Relaxed structures from a DFT study of the P vacancy at the antiphase boundary on (110) in GaP (F-43m); after sliding sideways from the ideal structure

They can include metastable forms, forms that only their symmetry keeps from distorting, and reference structures, such as a clean host or a free molecule. Many lattices were held, and may come from another functional. Learned potentials proposed many of the starting structures, and made any amorphous part.

A periodic cell with the fault and a point defect at one site (108 Ga and 107 P atoms, charge +1), relaxed in r2SCAN:
215
Lattice="0 10.9329 0 -11.5961 0 0 0 0 34.8195" pbc="T T T"
Ga -9.663 2.974 0.9
Ga -5.791 2.962 0.945
Ga -1.939 2.962 0.946
P -7.727 4.329 0.94
P -3.865 4.336 0.946
P -0.003 4.328 0.94
Ga -5.797 8.421 0.947
Ga -1.934 8.421 0.947
P -7.729 9.787 0.944
P -3.865 9.785 0.938
P -0.001 9.787 0.944
Ga -9.663 8.424 0.954
P -9.663 1.554 2.845
Ga -7.726 5.714 2.845
Ga -0.004 5.714 2.845
Ga -7.699 0.219 2.857
Ga -3.865 0.202 2.862
Ga -0.031 0.219 2.858
P -5.784 1.589 2.895
P -1.946 1.589 2.895
Ga -3.865 5.696 2.872
P -9.663 7.073 2.919
P -5.798 7.074 2.914
P -1.932 7.074 2.915
Ga -9.663 3.194 4.466
Ga -5.783 2.957 4.823
Ga -1.947 2.957 4.823
P -3.865 4.337 4.796
P -7.699 4.353 4.798
P -0.031 4.352 4.798
P -11.573 9.839 4.819
P -7.752 9.838 4.818
P -3.865 9.788 4.799
Ga -9.663 8.442 4.87
Ga -5.805 8.432 4.871
Ga -1.924 8.432 4.872
Ga -3.865 0.07 6.818
P -5.79 1.544 6.777
P -1.94 1.544 6.778
Ga -3.865 5.56 6.822
P -9.663 6.983 6.77
P -5.817 6.963 6.774
P -1.913 6.963 6.774
Ga -7.578 0.005 6.893
Ga -0.149 0.008 6.895
Ga -11.571 5.532 6.868
Ga -7.756 5.532 6.868
P -9.665 2.279 8.404
Ga -11.463 3.869 8.625
Ga -7.865 3.869 8.624
P -5.81 2.605 8.703
P -1.922 2.605 8.704
Ga -3.866 4.015 8.665
P -9.663 8.031 8.713
P -5.801 8.052 8.693
P -1.93 8.052 8.693
Ga -3.865 9.471 8.675
Ga -11.571 9.443 8.77
Ga -7.756 9.443 8.77
Ga -9.664 1.202 10.528
Ga -5.796 1.133 10.622
Ga -1.936 1.133 10.622
P -11.578 5.185 10.621
P -7.75 5.185 10.621
Ga -9.664 6.558 10.64
Ga -5.824 6.569 10.613
Ga -1.908 6.569 10.613
P -3.866 5.246 10.665
P -11.583 10.734 10.706
P -7.745 10.734 10.706
P -3.866 10.705 10.672
P -9.664 2.509 12.525
P -5.799 2.519 12.547
P -1.932 2.519 12.547
P -9.664 7.973 12.546
P -5.809 7.967 12.536
P -1.923 7.967 12.536
Ga -11.587 3.878 12.584
Ga -7.741 3.879 12.584
Ga -3.866 3.881 12.594
Ga -11.594 9.342 12.605
Ga -7.734 9.342 12.604
Ga -3.866 9.325 12.584
Ga -9.664 1.148 14.477
Ga -5.796 1.143 14.491
Ga -1.936 1.143 14.491
P -7.732 5.247 14.502
P 0 5.247 14.502
P -3.866 5.251 14.507
Ga -9.664 6.61 14.5
Ga -5.801 6.611 14.495
Ga -1.93 6.611 14.495
P -7.731 10.715 14.512
P -3.866 10.705 14.498
P 0 10.715 14.512
P -9.664 2.513 16.42
P -5.797 2.513 16.427
P -1.934 2.513 16.427
Ga -7.731 3.879 16.429
Ga -3.866 3.881 16.434
Ga 0 3.879 16.429
P -9.664 7.983 16.432
P -5.799 7.982 16.428
P -1.932 7.982 16.428
Ga -7.731 9.349 16.439
Ga -3.866 9.347 16.433
Ga 0 9.349 16.439
P -7.731 5.251 18.349
P 0 5.251 18.349
Ga -9.664 1.152 18.369
Ga -5.798 1.151 18.373
Ga -1.933 1.151 18.373
P -3.866 5.252 18.352
Ga -9.664 6.615 18.373
Ga -5.799 6.616 18.372
Ga -1.932 6.616 18.372
P -7.731 10.721 18.355
P -3.866 10.719 18.351
P 0 10.721 18.355
P -9.663 2.521 20.311
P -5.798 2.521 20.313
P -1.933 2.521 20.313
Ga -7.731 3.886 20.274
Ga -3.865 3.886 20.276
Ga 0 3.886 20.274
P -9.664 7.987 20.313
P -5.798 7.987 20.312
P -1.932 7.987 20.312
Ga -7.731 9.352 20.277
Ga -3.865 9.352 20.275
Ga 0 9.353 20.277
Ga -9.664 1.14 22.248
Ga -5.798 1.139 22.249
Ga -1.933 1.139 22.249
P -7.731 5.248 22.194
P -3.865 5.248 22.195
P 0 5.248 22.194
Ga -9.664 6.606 22.25
Ga -5.798 6.606 22.249
Ga -1.933 6.606 22.249
P -7.731 10.714 22.196
P -3.866 10.714 22.194
P 0 10.714 22.196
P -9.664 2.597 24.166
P -5.799 2.596 24.167
P -1.933 2.596 24.167
Ga -7.731 4.013 24.205
Ga -3.866 4.013 24.206
Ga -0.001 4.013 24.205
P -9.664 8.063 24.168
P -5.799 8.063 24.167
P -1.933 8.063 24.167
Ga -7.731 9.479 24.206
Ga -3.866 9.479 24.205
Ga -0.001 9.479 24.206
Ga -7.731 0.095 26.05
Ga -3.866 0.095 26.048
Ga -0.001 0.095 26.05
Ga -7.731 5.562 26.048
Ga -3.866 5.561 26.049
Ga -0.001 5.562 26.048
P -9.664 1.512 26.091
P -5.798 1.512 26.093
P -1.933 1.512 26.093
P -9.664 6.979 26.093
P -5.798 6.979 26.092
P -1.933 6.979 26.092
Ga -9.664 2.97 28.001
Ga -5.799 2.969 28.004
Ga -1.933 2.969 28.004
Ga -9.664 8.435 28.006
Ga -5.798 8.435 28.005
Ga -1.934 8.435 28.005
P -7.731 4.328 28.064
P -3.866 4.327 28.065
P -0.001 4.328 28.064
P -7.731 9.793 28.066
P -3.866 9.794 28.065
P -0.001 9.793 28.066
P -9.664 1.586 29.942
P -5.798 1.587 29.947
P -1.933 1.587 29.947
P -9.664 7.055 29.949
P -5.798 7.054 29.948
P -1.933 7.054 29.948
Ga -7.731 0.221 29.981
Ga -3.866 0.222 29.98
Ga -0.001 0.221 29.981
Ga -7.731 5.689 29.979
Ga -3.866 5.688 29.981
Ga -0.001 5.689 29.98
Ga -9.664 2.96 31.872
Ga -5.798 2.957 31.882
Ga -1.933 2.957 31.882
P -7.731 4.322 31.908
P -3.866 4.321 31.91
P -0.001 4.322 31.908
Ga -9.664 8.424 31.886
Ga -5.798 8.424 31.883
Ga -1.934 8.424 31.883
P -7.731 9.788 31.912
P -3.866 9.789 31.91
P -0.001 9.788 31.912
Ga -7.725 0.224 33.829
Ga -3.865 0.224 33.827
Ga -0.006 0.223 33.829
P -9.664 1.585 33.816
P -5.796 1.594 33.834
P -1.935 1.594 33.834
Ga -7.73 5.694 33.822
Ga -3.865 5.692 33.826
Ga -0.001 5.694 33.823
P -9.664 7.059 33.838
P -5.798 7.058 33.833
P -1.933 7.058 33.833

A periodic cell with the fault and a point defect at one site (108 Ga and 107 P atoms, charge +1), relaxed in r2SCAN:
215
Lattice="0 10.9329 0 -11.5961 0 0 0 0 34.8195" pbc="T T T"
P -7.732 4.311 0.949
P -3.864 4.311 0.948
Ga -9.687 2.981 0.976
Ga -5.798 2.951 0.95
Ga -1.909 2.981 0.976
Ga -9.682 8.393 0.984
Ga -5.798 8.418 0.962
Ga -1.914 8.393 0.984
P -7.745 9.769 0.956
P -3.851 9.769 0.956
P 0 9.782 0.961
P 0 4.357 1.174
Ga -7.739 5.698 2.842
Ga -3.858 5.698 2.842
Ga -7.719 0.204 2.865
Ga -3.878 0.203 2.865
Ga 0 0.186 2.895
P -9.68 1.583 2.913
P -5.798 1.583 2.902
P -1.918 1.582 2.913
P -9.685 7.024 2.944
P -5.798 7.049 2.909
P -1.911 7.024 2.944
Ga 0 5.619 3.304
Ga -5.799 2.934 4.841
P -7.71 4.356 4.788
P -3.887 4.357 4.788
Ga -9.637 8.425 4.837
Ga -5.798 8.427 4.837
Ga -1.959 8.424 4.837
P -7.723 9.797 4.79
P -3.873 9.796 4.79
P 0 9.761 4.796
Ga -9.44 2.823 4.873
Ga -2.161 2.82 4.873
Ga 0.001 5.392 6.278
P -9.691 6.923 6.692
P -1.905 6.922 6.691
Ga -7.713 0.08 6.797
Ga -3.884 0.079 6.798
Ga 0 0.053 6.796
P -9.675 1.488 6.79
P -5.798 1.513 6.771
P -1.921 1.488 6.79
Ga -7.732 5.571 6.817
Ga -3.865 5.571 6.817
P -5.798 6.982 6.752
Ga 0 4.033 8.423
Ga -7.721 4.019 8.649
Ga -3.876 4.019 8.648
P -9.686 8.014 8.625
P -1.91 8.013 8.624
Ga -7.755 9.452 8.637
Ga -3.842 9.451 8.637
Ga 0 9.452 8.643
P -9.668 2.616 8.67
P -5.798 2.596 8.691
P -1.928 2.616 8.67
P -5.798 8.067 8.67
P 0 5.237 10.506
Ga -9.672 1.144 10.598
Ga -5.798 1.125 10.598
Ga -1.925 1.144 10.598
P -3.866 5.255 10.65
Ga -9.671 6.603 10.574
Ga -5.798 6.615 10.607
Ga -1.925 6.603 10.574
P -7.744 10.708 10.632
P -3.853 10.708 10.632
P 0 10.708 10.638
P -7.731 5.255 10.65
P -9.666 2.53 12.518
P -5.798 2.516 12.524
P -1.931 2.53 12.518
Ga 0 3.899 12.489
P -9.669 7.984 12.511
P -5.798 8 12.53
P -1.928 7.984 12.511
Ga -7.727 3.89 12.572
Ga -3.87 3.89 12.572
Ga -7.74 9.356 12.568
Ga -3.857 9.356 12.569
Ga -0.001 9.356 12.572
P 0 5.253 14.438
Ga -9.668 1.163 14.476
Ga -5.799 1.154 14.48
Ga -1.929 1.164 14.476
P -7.73 5.259 14.489
P -3.867 5.259 14.489
Ga -9.666 6.622 14.467
Ga -5.799 6.627 14.481
Ga -1.931 6.622 14.467
P -7.737 10.727 14.485
P -3.86 10.727 14.485
P -0.001 10.727 14.488
P -9.665 2.528 16.414
P -5.799 2.523 16.417
P -1.932 2.528 16.414
Ga -7.73 3.893 16.421
Ga -3.867 3.893 16.421
Ga 0 3.896 16.392
P -9.666 7.988 16.409
P -5.799 7.995 16.417
P -1.931 7.988 16.409
Ga -7.735 9.359 16.418
Ga -3.862 9.359 16.418
Ga -0.001 9.358 16.42
P -7.731 5.261 18.344
P -3.866 5.261 18.344
P 0 5.259 18.328
P -7.734 10.727 18.342
P -3.864 10.727 18.342
P -0.001 10.726 18.343
Ga -9.666 1.161 18.364
Ga -5.799 1.158 18.365
Ga -1.932 1.162 18.364
Ga -9.665 6.626 18.361
Ga -5.799 6.628 18.366
Ga -1.932 6.626 18.361
P -9.665 2.528 20.309
P -5.799 2.526 20.31
P -1.932 2.528 20.309
Ga -7.731 3.894 20.272
Ga -3.866 3.894 20.272
Ga 0 3.896 20.265
P -9.665 7.992 20.308
P -5.798 7.995 20.31
P -1.932 7.992 20.308
Ga -7.733 9.36 20.271
Ga -3.864 9.36 20.271
Ga 0 9.36 20.272
P -7.731 5.252 22.196
P -3.866 5.252 22.196
P 0 5.25 22.196
P -7.733 10.718 22.196
P -3.864 10.718 22.196
P 0 10.718 22.196
Ga -9.665 1.146 22.251
Ga -5.798 1.143 22.25
Ga -1.932 1.146 22.251
Ga -9.664 6.611 22.25
Ga -5.798 6.612 22.251
Ga -1.933 6.611 22.25
P -9.664 2.599 24.175
P -5.798 2.597 24.173
P -1.932 2.599 24.175
Ga -7.73 4.016 24.211
Ga -3.866 4.016 24.211
Ga 0 4.018 24.217
P -9.665 8.063 24.175
P -5.798 8.066 24.173
P -1.932 8.063 24.175
Ga -7.733 9.483 24.212
Ga -3.864 9.483 24.212
Ga 0 9.483 24.212
Ga -7.733 0.095 26.061
Ga -3.863 0.095 26.061
Ga 0 0.095 26.061
P -9.665 1.515 26.103
P -5.798 1.512 26.1
P -1.931 1.515 26.103
Ga -7.73 5.562 26.059
Ga -3.866 5.561 26.059
Ga 0 5.559 26.076
P -9.664 6.978 26.103
P -5.798 6.981 26.1
P -1.933 6.978 26.103
Ga -9.665 2.968 28.025
Ga -5.798 2.965 28.019
Ga -1.931 2.968 28.025
Ga -9.666 8.43 28.024
Ga -5.798 8.435 28.02
Ga -1.931 8.43 28.024
P -7.73 4.326 28.077
P -3.866 4.326 28.077
P 0 4.329 28.104
P -7.734 9.792 28.079
P -3.863 9.792 28.079
P 0 9.792 28.079
Ga -7.735 0.217 30
Ga -3.861 0.217 30
Ga 0 0.217 30
P -9.666 1.587 29.971
P -5.798 1.579 29.961
P -1.93 1.587 29.971
Ga -7.73 5.683 29.998
Ga -3.866 5.683 29.998
Ga 0 5.679 30.042
P -9.665 7.047 29.971
P -1.931 7.047 29.971
P -5.798 7.053 29.963
Ga -5.798 2.946 31.901
Ga -9.669 2.954 31.915
Ga -1.927 2.954 31.915
P -7.73 4.313 31.925
P -3.865 4.313 31.925
Ga -9.669 8.411 31.912
Ga -5.798 8.423 31.903
Ga -1.927 8.411 31.912
P -7.738 9.782 31.931
P -3.858 9.782 31.931
P 0 9.782 31.931
P 0 4.323 32
Ga 0 0.219 33.848
P -5.798 1.573 33.849
Ga -7.731 5.684 33.841
Ga -3.865 5.684 33.841
P -5.798 7.052 33.848
Ga -7.741 0.217 33.85
Ga -3.855 0.217 33.85
P -9.671 1.594 33.87
P -1.925 1.594 33.87
P -9.668 7.043 33.866
P -1.928 7.042 33.866
Ga 0 5.673 33.967

A periodic cell with the fault and a point defect at one site (108 Ga and 107 P atoms, charge +1), relaxed in r2SCAN:
215
Lattice="0 10.9329 0 -11.5961 0 0 0 0 34.8195" pbc="T T T"
P -3.865 4.308 0.943
Ga -9.663 8.401 0.943
P -11.574 9.792 0.939
P -7.751 9.789 0.936
P -3.864 9.771 0.937
Ga -9.666 2.825 1
Ga -5.792 2.937 0.951
Ga -1.938 2.937 0.951
P -11.569 4.252 0.97
P -7.76 4.25 0.971
Ga -5.803 8.413 0.966
Ga -1.925 8.414 0.967
Ga -11.473 0.287 2.811
Ga -7.835 0.273 2.814
Ga -11.582 5.678 2.844
Ga -7.745 5.678 2.844
Ga -3.862 0.197 2.853
P -5.836 1.577 2.896
P -1.89 1.576 2.895
Ga -3.864 5.678 2.86
P -5.807 7.04 2.904
P -1.922 7.041 2.904
P -9.663 7.052 2.903
P -11.555 9.853 4.747
Ga -5.782 2.938 4.841
Ga -1.948 2.937 4.84
P -7.709 4.317 4.771
P -3.865 4.32 4.781
P -0.022 4.318 4.771
Ga -9.664 8.442 4.837
Ga -5.817 8.462 4.809
Ga -1.91 8.464 4.808
P -7.769 9.849 4.752
P -3.865 9.798 4.78
Ga -9.664 3.113 5.083
P -9.663 6.986 6.75
P -5.805 7.002 6.736
P -1.925 7.003 6.735
Ga -7.711 0.084 6.8
Ga -3.865 0.088 6.804
Ga -0.018 0.083 6.798
P -9.663 1.481 6.796
P -5.793 1.512 6.764
P -1.937 1.512 6.764
Ga -7.729 5.569 6.814
Ga -3.864 5.58 6.784
Ga -0.002 5.569 6.814
Ga -3.865 4.036 8.644
Ga -3.865 9.48 8.649
Ga -0.001 9.476 8.65
P -9.663 2.609 8.698
P -5.792 2.606 8.682
P -1.938 2.606 8.682
Ga -7.724 4.02 8.658
Ga -0.007 4.02 8.658
P -9.663 8.063 8.68
P -5.8 8.061 8.676
P -1.931 8.061 8.676
Ga -7.73 9.476 8.65
Ga -9.664 1.143 10.624
Ga -5.795 1.15 10.61
Ga -1.937 1.15 10.61
Ga -9.663 6.614 10.612
Ga -5.798 6.614 10.61
Ga -1.933 6.614 10.61
P -7.731 5.257 10.661
P -3.865 5.257 10.657
P 0 5.256 10.661
P -7.729 10.723 10.651
P -3.866 10.719 10.654
P -0.003 10.723 10.651
P -9.664 2.531 12.545
P -5.798 2.53 12.54
P -1.934 2.53 12.54
P -9.664 8 12.538
P -5.799 7.998 12.538
P -1.933 7.998 12.538
Ga -7.73 3.895 12.587
Ga -3.866 3.896 12.584
Ga -0.002 3.895 12.587
Ga -7.73 9.364 12.582
Ga -3.866 9.364 12.584
Ga -0.002 9.364 12.582
Ga -9.665 1.16 14.493
Ga -5.799 1.161 14.491
Ga -1.934 1.161 14.491
P -7.732 5.264 14.502
P -3.866 5.264 14.5
P -0.001 5.264 14.502
Ga -9.665 6.629 14.489
Ga -5.799 6.629 14.489
Ga -1.934 6.629 14.488
P -7.731 10.729 14.5
P -3.866 10.729 14.502
P -0.002 10.729 14.5
P -9.665 2.527 16.428
P -5.799 2.527 16.427
P -1.934 2.527 16.427
Ga -7.732 3.894 16.43
Ga -3.866 3.894 16.429
Ga -0.001 3.894 16.43
P -9.665 7.993 16.426
P -5.799 7.993 16.426
P -1.934 7.993 16.426
Ga -7.732 9.359 16.429
Ga -3.866 9.359 16.43
Ga -0.001 9.36 16.429
Ga -9.665 1.158 18.372
Ga -5.799 1.158 18.371
Ga -1.934 1.158 18.371
P -7.732 5.26 18.352
P -3.867 5.26 18.351
P -0.001 5.26 18.352
Ga -9.665 6.624 18.371
Ga -5.8 6.624 18.371
Ga -1.934 6.624 18.371
P -7.732 10.726 18.351
P -3.867 10.726 18.352
P -0.002 10.726 18.351
P -9.665 2.524 20.315
P -5.8 2.523 20.314
P -1.934 2.524 20.314
Ga -7.732 3.889 20.275
Ga -3.867 3.889 20.274
Ga -0.002 3.889 20.275
P -9.665 7.99 20.314
P -5.8 7.99 20.314
P -1.934 7.99 20.314
Ga -7.733 9.356 20.274
Ga -3.867 9.355 20.275
Ga -0.002 9.356 20.274
Ga -5.799 1.137 22.249
Ga -1.934 1.137 22.249
P -7.732 5.245 22.197
P -3.867 5.246 22.196
P -0.001 5.245 22.197
Ga -9.665 6.603 22.249
Ga -5.799 6.604 22.249
Ga -1.934 6.604 22.249
P -7.732 10.712 22.196
P -3.867 10.712 22.197
P -0.001 10.712 22.196
Ga -9.665 1.137 22.25
P -9.664 2.589 24.172
P -5.798 2.589 24.169
P -1.933 2.589 24.169
Ga -7.731 4.005 24.207
Ga -3.866 4.006 24.206
Ga -0.001 4.005 24.207
P -9.664 8.054 24.17
P -5.799 8.055 24.17
P -1.933 8.055 24.17
Ga -7.731 9.471 24.205
Ga -3.866 9.471 24.207
Ga 0 9.471 24.205
Ga -7.731 0.084 26.05
Ga 0 0.084 26.05
Ga -3.865 0.083 26.052
P -9.664 1.5 26.096
P -5.798 1.5 26.093
P -1.933 1.5 26.093
Ga -7.731 5.549 26.053
Ga -3.865 5.55 26.051
Ga 0 5.549 26.053
P -9.664 6.966 26.094
P -5.798 6.967 26.095
P -1.932 6.967 26.095
Ga -5.796 2.95 28.009
Ga -1.934 2.95 28.009
Ga -9.663 2.951 28.014
Ga -9.663 8.42 28.007
Ga -5.798 8.419 28.009
Ga -1.932 8.419 28.009
P -7.73 4.308 28.069
P -3.865 4.31 28.066
P 0 4.308 28.069
P -7.73 9.779 28.065
P -3.865 9.776 28.067
P 0.001 9.779 28.064
P -9.663 7.032 29.947
P -1.932 7.031 29.95
Ga -7.728 0.201 29.982
Ga -3.865 0.193 29.989
Ga -0.002 0.201 29.982
P -9.663 1.565 29.959
P -5.794 1.566 29.952
P -1.935 1.565 29.952
Ga -7.73 5.667 29.985
Ga -3.865 5.667 29.982
Ga 0.001 5.667 29.984
P -5.798 7.031 29.95
Ga -9.663 2.942 31.894
Ga -5.792 2.935 31.889
Ga -1.937 2.935 31.889
P -7.728 4.296 31.915
P -3.864 4.309 31.916
P -0.001 4.296 31.915
Ga -9.663 8.394 31.885
Ga -5.802 8.388 31.894
Ga -1.927 8.388 31.894
P -7.729 9.757 31.905
P -3.865 9.751 31.918
P 0 9.757 31.904
Ga -7.723 0.196 33.813
Ga -3.864 0.202 33.824
Ga -0.006 0.194 33.813
P -9.663 1.546 33.84
P -5.795 1.569 33.835
P -1.933 1.569 33.835
Ga -11.578 5.642 33.844
Ga -7.748 5.641 33.845
Ga -3.864 5.678 33.838
P -9.662 7.026 33.838
P -5.815 7.028 33.856
P -1.914 7.029 33.856

A periodic cell with the fault and a point defect at one site (108 Ga and 107 P atoms, charge +1), relaxed in r2SCAN:
215
Lattice="0 10.9329 0 -11.5961 0 0 0 0 34.8195" pbc="T T T"
P -7.709 4.344 0.943
P -3.886 4.345 0.943
P 0 9.746 0.942
P -7.722 9.785 0.942
P -3.874 9.785 0.942
Ga -9.421 2.788 0.964
Ga -2.167 2.795 0.963
Ga -5.797 2.918 0.961
Ga -9.635 8.406 0.961
Ga -5.798 8.409 0.96
Ga -1.961 8.407 0.962
Ga -0.001 5.574 2.485
Ga 0 0.178 2.843
Ga -7.713 0.197 2.866
Ga -3.881 0.199 2.865
P -9.677 1.57 2.923
P -5.798 1.583 2.913
P -1.918 1.571 2.922
Ga -7.737 5.694 2.889
Ga -3.859 5.694 2.889
P -9.695 7.006 2.86
P -5.798 7.048 2.902
P -1.901 7.006 2.86
P 0 4.349 4.601
Ga -9.68 2.992 4.843
Ga -1.914 2.992 4.843
P -7.73 4.32 4.787
P -3.865 4.32 4.787
Ga -9.686 8.397 4.812
Ga -5.797 8.432 4.838
Ga -1.91 8.398 4.812
P -7.748 9.771 4.775
P -3.847 9.773 4.775
P 0 9.785 4.777
Ga -5.797 2.965 4.855
P -9.669 1.516 6.739
P -5.798 1.499 6.749
P -1.927 1.516 6.74
Ga 0 5.541 6.686
P -9.665 6.967 6.734
P -1.93 6.967 6.734
Ga -7.74 0.089 6.788
Ga -3.855 0.089 6.789
Ga 0 0.092 6.795
Ga -7.727 5.561 6.8
Ga -3.868 5.561 6.8
P -5.798 6.983 6.752
Ga -7.726 4.013 8.643
Ga -3.869 4.013 8.643
Ga 0.001 4.009 8.581
Ga -7.737 9.479 8.637
Ga -3.858 9.479 8.637
Ga 0.001 9.477 8.638
P -9.663 2.598 8.665
P -5.798 2.589 8.674
P -1.932 2.598 8.665
P -9.668 8.056 8.66
P -5.798 8.07 8.674
P -1.927 8.056 8.66
Ga -9.665 1.146 10.597
Ga -5.798 1.14 10.601
Ga -1.93 1.145 10.597
P 0.001 5.249 10.604
P -7.729 5.252 10.648
P -3.866 5.252 10.648
Ga -9.664 6.61 10.591
Ga -5.797 6.614 10.601
Ga -1.931 6.61 10.591
P -7.734 10.717 10.645
P -3.862 10.717 10.645
P 0 10.717 10.645
P -9.664 2.53 12.528
P -5.798 2.527 12.532
P -1.931 2.53 12.527
Ga 0 3.898 12.549
P -9.664 7.992 12.527
P -5.798 7.997 12.533
P -1.931 7.992 12.527
Ga -7.729 3.895 12.576
Ga -3.866 3.895 12.576
Ga -7.733 9.36 12.575
Ga -3.862 9.36 12.575
Ga 0.001 9.36 12.575
Ga -9.664 1.164 14.481
Ga -5.797 1.161 14.483
Ga -1.93 1.164 14.481
P -7.73 5.263 14.497
P -3.865 5.263 14.497
P 0.001 5.26 14.482
Ga -9.664 6.627 14.48
Ga -5.797 6.629 14.484
Ga -1.931 6.627 14.48
P -7.732 10.73 14.495
P -3.863 10.73 14.495
P 0.001 10.729 14.495
P -9.663 2.529 16.423
P -5.797 2.527 16.424
P -1.932 2.529 16.423
Ga -7.73 3.896 16.426
Ga -3.865 3.896 16.426
Ga 0.001 3.896 16.419
P -9.663 7.993 16.423
P -5.797 7.996 16.425
P -1.931 7.993 16.423
Ga -7.731 9.362 16.425
Ga -3.863 9.362 16.425
Ga 0.001 9.362 16.425
Ga -9.663 1.163 18.369
Ga -5.797 1.161 18.369
Ga -1.931 1.163 18.369
P -7.73 5.263 18.352
P -3.865 5.263 18.352
P 0.001 5.261 18.352
Ga -9.663 6.628 18.369
Ga -5.797 6.629 18.369
Ga -1.931 6.628 18.369
P -7.731 10.729 18.352
P -3.863 10.729 18.352
P 0.001 10.729 18.352
P -9.663 2.529 20.318
P -5.797 2.527 20.317
P -1.932 2.529 20.318
Ga -7.73 3.895 20.276
Ga -3.865 3.895 20.276
Ga 0.001 3.896 20.282
P -9.664 7.993 20.318
P -5.798 7.996 20.317
P -1.931 7.993 20.318
Ga -7.732 9.361 20.277
Ga -3.863 9.361 20.277
Ga 0.001 9.361 20.277
P 0 5.25 22.217
P -7.73 5.252 22.202
P -3.865 5.252 22.202
P -7.732 10.718 22.204
P -3.863 10.718 22.204
P 0 10.717 22.204
Ga -9.664 1.146 22.255
Ga -5.798 1.143 22.253
Ga -1.931 1.145 22.255
Ga -9.664 6.61 22.256
Ga -5.798 6.612 22.252
Ga -1.932 6.61 22.256
P -9.664 2.598 24.182
P -5.798 2.595 24.177
P -1.932 2.598 24.182
Ga -7.729 4.015 24.212
Ga -3.866 4.015 24.212
Ga 0 4.014 24.235
P -9.665 8.06 24.184
P -5.798 8.066 24.178
P -1.931 8.06 24.184
Ga -7.733 9.48 24.215
Ga -3.863 9.48 24.215
Ga 0 9.48 24.214
Ga -7.735 0.093 26.062
Ga -3.862 0.093 26.062
Ga 0 0.093 26.06
P -9.666 1.513 26.109
P -5.798 1.507 26.103
P -1.931 1.513 26.108
Ga -7.729 5.56 26.059
Ga -3.868 5.56 26.058
Ga 0 5.553 26.1
P -9.664 6.974 26.111
P -5.798 6.981 26.104
P -1.933 6.974 26.111
Ga -9.667 2.967 28.025
Ga -5.798 2.958 28.016
Ga -1.93 2.967 28.025
Ga -9.669 8.426 28.026
Ga -5.799 8.436 28.017
Ga -1.928 8.426 28.025
P -7.73 4.321 28.075
P -3.867 4.321 28.075
P 0 4.327 28.139
P -7.738 9.789 28.082
P -3.86 9.789 28.082
P 0 9.79 28.079
Ga -7.74 0.211 30.001
Ga -3.856 0.211 30.001
Ga 0 0.214 29.995
P -9.67 1.587 29.972
P -5.798 1.568 29.959
P -1.927 1.587 29.972
Ga -7.73 5.682 29.988
Ga -3.867 5.682 29.988
P -9.668 7.04 29.974
P -1.929 7.04 29.974
P -5.798 7.051 29.957
Ga 0 5.674 30.091
Ga -5.798 2.949 31.881
Ga -9.681 2.977 31.895
Ga -1.915 2.977 31.895
P -7.73 4.311 31.913
P -3.866 4.311 31.913
Ga -9.683 8.384 31.919
Ga -5.798 8.414 31.898
Ga -1.913 8.384 31.919
P -7.746 9.763 31.925
P -3.85 9.764 31.926
P 0 9.774 31.924
P 0 4.345 32.098
Ga -7.713 0.199 33.835
Ga -3.881 0.2 33.836
P -9.678 1.574 33.822
P -5.797 1.585 33.83
P -1.917 1.575 33.823
Ga -7.736 5.692 33.813
Ga -3.861 5.693 33.813
P -5.799 7.048 33.841
Ga 0 0.178 33.859
P -9.688 7.014 33.879
P -1.91 7.015 33.879
Ga -0.001 5.598 34.203
